Relaxed surfaces of Nd2InScO6 (P31m)

Miller indices refer to the conventional cell with roughly a = 6.4 Å, c = 12.4 Å. A slab's termination, or an adsorbate's site, needn't be the most stable one. Unless it was free, the lattice is the bulk crystal's, which may come from another functional.

A (11-20) slab (12 In, 24 Nd, 72 O and 12 Sc atoms), relaxed in r2SCAN+rVV10 with the first 42 atoms held:
120
Lattice="11.0871 0 0 0 12.4046 0 0 0 27.5937" pbc="T T F"
O 3.696 0.289 12.2
O 7.391 0.289 12.2
Nd 3.696 2.924 12.2
Nd 7.391 2.924 12.2
Nd 0 3.42 12.2
O 0 5.932 12.2
O 3.696 6.426 12.2
O 7.391 6.426 12.2
Nd 3.696 9.062 12.2
Nd 7.391 9.062 12.2
Nd 0 9.566 12.2
O 0 12.072 12.2
O 5.544 4.193 13.105
O 1.704 8.222 13.183
O 9.383 8.222 13.183
O 1.987 4.193 13.347
O 9.1 4.193 13.347
Sc 1.85 6.201 13.268
Sc 5.544 6.201 13.264
Sc 9.237 6.201 13.268
O 5.544 8.222 13.433
O 0 2.083 14.161
O 3.546 10.328 14.247
O 7.541 10.328 14.247
In 0 12.402 14.336
In 3.693 12.402 14.332
In 7.394 12.402 14.332
O 3.845 2.083 14.419
O 7.242 2.083 14.419
O 0 10.328 14.506
O 1.848 0.289 15.4
O 9.239 0.289 15.4
Nd 1.848 2.924 15.4
Nd 9.239 2.924 15.4
Nd 5.544 3.42 15.4
O 5.544 5.932 15.4
O 1.848 6.426 15.4
O 9.239 6.426 15.4
Nd 1.848 9.062 15.4
Nd 9.239 9.062 15.4
Nd 5.544 9.566 15.4
O 5.544 12.072 15.4
O 0 1.905 7.744
O 3.818 2.036 7.934
O 7.27 2.036 7.934
O 3.555 10.427 7.893
O 7.533 10.427 7.893
O 0 10.301 8.049
In 3.692 0.027 8.088
In 7.396 0.027 8.088
In 0 12.303 8.087
Nd 1.818 2.826 9.007
Nd 9.269 2.826 9.007
Nd 5.544 3.385 9
Nd 1.879 9.045 9.01
Nd 9.208 9.045 9.01
Nd 5.544 9.648 9.035
O 1.842 0.28 9.113
O 9.246 0.28 9.113
O 5.544 12.117 9.118
O 1.85 6.575 9.248
O 9.237 6.575 9.248
O 5.544 5.786 9.27
O 0 4.151 9.85
O 3.903 8.27 9.965
O 7.184 8.27 9.965
O 3.499 4.106 10.09
O 7.588 4.106 10.09
Sc 0 6.246 10.051
Sc 3.695 6.185 10.058
Sc 7.392 6.185 10.058
O 0 8.334 10.218
O 5.544 2.114 10.941
O 2.004 10.298 11.018
O 9.083 10.298 11.018
In 5.544 0.016 11.2
O 1.694 2.075 11.2
O 9.393 2.075 11.2
In 1.853 12.377 11.19
In 9.234 12.377 11.19
O 5.544 10.34 11.292
O 0 4.195 16.295
Sc 0 6.2 16.336
Sc 3.691 6.186 16.339
Sc 7.396 6.186 16.339
O 3.848 8.218 16.384
O 7.239 8.218 16.384
O 3.547 4.178 16.572
O 7.54 4.178 16.572
O 0 8.233 16.645
O 5.544 2.189 17.369
O 2.053 10.251 17.487
O 9.034 10.251 17.487
In 5.544 0.034 17.599
O 1.642 2.123 17.628
O 9.445 2.123 17.628
In 1.851 12.383 17.591
In 9.236 12.383 17.591
O 5.544 10.302 17.751
O 0 5.958 18.377
O 3.695 6.407 18.377
O 7.392 6.407 18.377
O 3.691 0.444 18.499
O 7.396 0.444 18.499
O 0 11.901 18.467
Nd 3.671 2.91 18.605
Nd 7.416 2.91 18.605
Nd 0 3.473 18.564
Nd 3.722 8.98 18.588
Nd 7.365 8.98 18.588
Nd 0 9.507 18.614
Sc 5.544 6.099 19.281
Sc 1.853 6.214 19.286
Sc 9.234 6.214 19.286
O 5.544 4.165 19.543
O 1.753 8.157 19.615
O 9.334 8.157 19.615
O 1.96 4.301 19.67
O 9.127 4.301 19.67
O 5.544 8.01 19.773

A (10-10) slab (6 In, 12 Nd, 36 O and 6 Sc atoms), relaxed in r2SCAN+rVV10:
60
Lattice="6.4011 0 0 0 12.4046 0 0 0 25.0583" pbc="T T F"
O 4.493 4.292 7.793
O 1.844 10.431 7.798
O 6.242 0.443 7.933
O 4.225 8.202 7.919
O 2.182 2.038 7.951
Nd 6.327 2.858 8.004
Nd 0.052 8.956 8.049
In 1.892 0.032 8.058
Sc 4.457 6.234 8.188
O 6.395 6.542 8.274
Nd 3.195 3.378 9.625
Nd 3.225 9.549 9.609
O 0.907 4.133 9.696
O 5.536 10.268 9.687
In 5.297 12.389 9.721
O 5.162 2.119 9.787
O 3.236 5.911 9.846
O 1.29 8.243 9.826
O 3.197 12.057 9.774
Sc 1.118 6.186 9.86
O 2.23 2.062 11.426
O 4.217 8.22 11.421
O 6.374 0.255 11.573
Nd 0.007 2.92 11.645
Sc 4.307 6.179 11.629
O 0.031 6.404 11.646
In 2.125 12.387 11.62
O 4.362 4.169 11.733
Nd 0.019 9.085 11.666
O 2.072 10.322 11.725
O 1.162 4.169 13.325
O 5.272 10.322 13.333
Nd 3.207 2.92 13.413
Sc 1.106 6.179 13.429
O 3.231 6.404 13.413
Nd 3.219 9.085 13.392
In 5.326 12.387 13.438
O 3.174 0.255 13.486
O 5.431 2.062 13.632
O 1.016 8.22 13.637
O 0.036 5.911 15.212
Sc 4.319 6.186 15.199
O 4.49 8.243 15.232
O 1.961 2.119 15.271
O 6.398 12.057 15.284
In 2.096 12.389 15.337
Nd 6.396 3.378 15.433
O 4.108 4.133 15.362
Nd 0.024 9.549 15.449
O 2.335 10.268 15.371
O 3.194 6.542 16.784
Sc 1.256 6.234 16.87
In 5.093 0.032 17.001
Nd 3.253 8.956 17.009
O 3.041 0.443 17.125
O 5.382 2.038 17.107
Nd 3.126 2.858 17.055
O 1.024 8.202 17.139
O 1.292 4.292 17.266
O 5.044 10.431 17.26

A (11-21) slab (12 In, 24 Nd, 72 O and 12 Sc atoms), relaxed in r2SCAN+rVV10 with the first 51 atoms held:
120
Lattice="11.0871 0 0 -5.5435 12.8109 0 0 0 27.7906" pbc="T T F"
O 5.544 6.543 11.641
O 3.845 2.571 11.653
O 7.242 2.571 11.653
O -3.84 9.006 12.022
O 3.84 9.006 12.022
In 0 0.531 12.094
In 3.693 0.53 12.089
In 7.394 0.53 12.089
Nd 5.544 4.111 12.269
O 0 9.069 12.263
Nd 1.848 3.631 12.393
Nd 9.239 3.631 12.393
O -1.997 11.312 12.525
O 1.997 11.312 12.525
Sc 0 7.07 12.604
Sc 3.693 7.071 12.608
Sc 7.394 7.071 12.608
O 5.544 11.376 12.776
O 0 5.086 12.953
O 1.848 1.079 13.051
O 9.239 1.079 13.051
O 5.544 0.477 13.206
O 3.556 5.146 13.187
O 7.531 5.146 13.187
Nd 0 10.861 13.832
Nd -3.696 10.374 13.958
Nd 3.696 10.374 13.958
O 5.544 3.306 14.502
O 3.696 7.821 14.617
O 7.391 7.821 14.617
O 0 7.343 14.74
O 1.699 3.371 14.752
O 9.388 3.371 14.752
O -1.704 9.806 15.121
O 1.704 9.806 15.121
In 1.851 1.329 15.188
In 5.544 1.331 15.193
In 9.237 1.329 15.188
Nd 0 4.911 15.368
O 5.544 9.868 15.362
Nd 3.696 4.43 15.492
Nd 7.391 4.43 15.492
O -3.546 12.111 15.624
O 3.546 12.111 15.624
Sc -1.85 7.87 15.707
Sc 1.85 7.87 15.707
Sc 5.544 7.869 15.703
O 0 12.176 15.875
O 5.544 5.885 16.052
O 3.696 1.879 16.15
O 7.391 1.879 16.15
Nd -3.555 8.522 7.95
Nd 3.555 8.522 7.95
O 5.544 1.584 8.285
O 1.709 1.706 8.391
O 9.378 1.706 8.391
O 3.705 6.357 8.679
O 7.382 6.357 8.679
O 0 5.669 8.942
O -1.753 8.203 8.983
O 1.753 8.203 8.983
O 5.544 8.352 9.037
O -3.582 10.546 9.15
O 3.582 10.546 9.15
In -3.734 12.61 9.056
In 3.734 12.61 9.056
Nd 0 3.265 9.16
In 0 12.583 9.156
Nd 3.7 2.74 9.335
Nd 7.387 2.74 9.335
Sc -1.812 6.225 9.614
Sc 1.812 6.225 9.614
Sc 5.544 6.228 9.559
O 5.544 4.21 9.782
O 0 10.721 9.778
O 3.627 0.304 9.986
O 7.46 0.304 9.986
O 2.053 4.223 10.022
O 9.034 4.223 10.022
O 5.544 12.439 10.143
Nd 5.544 10.033 10.794
Nd -1.792 9.594 10.869
Nd 1.792 9.594 10.869
O 0 2.492 11.294
O -1.841 7.018 11.561
O 1.841 7.018 11.561
O 0 1.347 16.24
O -2.003 5.956 16.302
O 2.003 5.956 16.302
Nd -1.901 11.249 17.141
Nd 1.901 11.249 17.141
Nd 5.544 11.727 17.208
O 0 4.29 17.576
O -1.79 8.568 17.609
O 1.79 8.568 17.609
O 5.544 8.067 17.711
O 3.884 4.279 17.8
O 7.203 4.279 17.8
O -3.806 10.466 18.224
O 3.806 10.466 18.224
In 3.655 2.235 18.357
In 7.432 2.235 18.357
In 0 2.284 18.393
Nd 5.544 5.726 18.468
Sc -3.68 8.566 18.502
Sc 3.68 8.566 18.502
O 3.758 0.157 18.647
O 7.329 0.157 18.647
Nd -1.869 5.293 18.614
Nd 1.869 5.293 18.614
Sc 0 8.557 18.6
O 0 10.601 18.76
O 0 0.342 18.889
O 1.871 2.985 19.121
O 9.217 2.985 19.121
O 0 6.757 19.278
O 5.544 2.177 19.368
O 3.59 6.811 19.367
O 7.497 6.811 19.367
Nd 0 12.721 19.867

A (2-1-11) slab (12 In, 24 Nd, 72 O and 12 Sc atoms), relaxed in r2SCAN+rVV10 with the first 49 atoms held:
120
Lattice="11.0871 0 0 5.5435 12.8109 0 0 0 27.7922" pbc="T T F"
O 11.087 9.424 11.719
O 11.087 3.034 11.929
In 7.394 11.476 12.068
In 11.087 11.475 12.073
In 14.78 11.476 12.068
O 3.556 2.973 12.163
O 7.531 2.973 12.163
Nd 9.239 7.975 12.269
Nd 12.935 7.975 12.269
O 5.544 0.727 12.424
Nd 5.544 8.463 12.394
Sc 3.693 4.938 12.588
Sc 7.394 4.938 12.588
Sc 11.087 4.939 12.584
O 1.699 0.663 12.674
O 9.388 0.663 12.674
O 3.84 6.916 13.011
O 7.247 6.916 13.011
O 5.544 10.889 13.02
O 9.239 11.491 13.176
O 12.935 11.491 13.176
O 11.087 6.853 13.253
Nd 3.696 1.232 13.834
Nd 7.391 1.232 13.834
Nd 11.087 1.712 13.958
O 11.087 4.144 14.586
O 9.09 8.689 14.567
O 13.084 8.689 14.567
O 3.696 4.623 14.709
O 7.391 4.623 14.709
O 5.544 8.625 14.818
O 5.544 2.234 15.028
In 5.544 10.675 15.172
In 9.237 10.676 15.167
In 12.938 10.676 15.167
O 1.987 2.174 15.262
O 9.1 2.174 15.262
Nd 3.696 7.176 15.368
Nd 7.391 7.176 15.368
Nd 11.087 7.663 15.493
O 5.544 12.738 15.523
Sc 1.85 4.138 15.687
Sc 5.544 4.139 15.683
Sc 9.237 4.138 15.687
O 9.388 12.674 15.773
O 12.786 12.674 15.773
O 9.383 6.116 16.11
O 12.791 6.116 16.11
O 11.087 10.09 16.12
Nd 11.087 3.6 7.957
O 9.093 10.337 8.371
O 13.082 10.337 8.371
O 5.544 10.237 8.462
O 11.087 5.807 8.564
O 3.659 6.439 8.865
O 7.428 6.439 8.865
O 11.087 1.435 9.006
O 5.544 4.004 8.995
In 5.544 12.165 9.013
In 9.215 12.191 9.104
In 12.959 12.191 9.104
O 1.761 3.814 9.195
O 9.326 3.814 9.195
Nd 7.406 8.797 9.185
Nd 14.768 8.797 9.185
Nd 11.087 9.292 9.314
O 3.817 1.302 9.539
O 7.27 1.302 9.539
Sc 5.544 5.81 9.497
Sc 9.213 5.825 9.523
Sc 12.962 5.825 9.523
O 9.442 7.832 9.972
O 12.732 7.832 9.972
O 11.087 11.615 9.993
O 7.318 12.268 10.135
O 14.856 12.268 10.135
O 5.544 7.882 10.209
Nd 1.897 2.043 10.641
Nd 9.19 2.043 10.641
Nd 5.544 2.547 10.6
O 7.56 9.5 11.472
O 14.614 9.5 11.472
O 5.544 4.996 11.652
O 9.247 5.478 11.697
O 12.927 5.478 11.697
O 7.385 10.684 16.309
O 14.789 10.684 16.309
O 5.544 6.031 16.484
Nd 1.782 0.416 16.93
Nd 9.305 0.416 16.93
Nd 5.544 0.853 16.996
O 5.544 3.31 17.595
O 1.896 3.853 17.717
O 9.191 3.853 17.717
O 3.5 7.76 17.768
O 7.587 7.76 17.768
O 11.087 1.53 18.04
O 11.087 7.731 17.992
In 7.345 9.801 18.277
In 11.087 9.812 18.273
In 14.829 9.801 18.277
Nd 9.254 6.29 18.439
Nd 12.92 6.29 18.439
Sc 3.716 3.427 18.539
Sc 7.371 3.427 18.539
Sc 11.087 3.394 18.451
Nd 5.544 6.772 18.64
O 3.597 1.405 18.683
O 7.49 1.405 18.683
O 11.087 12.009 18.775
O 7.29 11.871 18.859
O 14.884 11.871 18.859
O 5.544 9.124 19.092
O 3.807 5.173 19.347
O 7.28 5.173 19.347
O 9.25 9.985 19.271
O 12.924 9.985 19.271
O 11.087 5.108 19.427
Nd 9.095 12.216 19.873
Nd 13.079 12.216 19.873
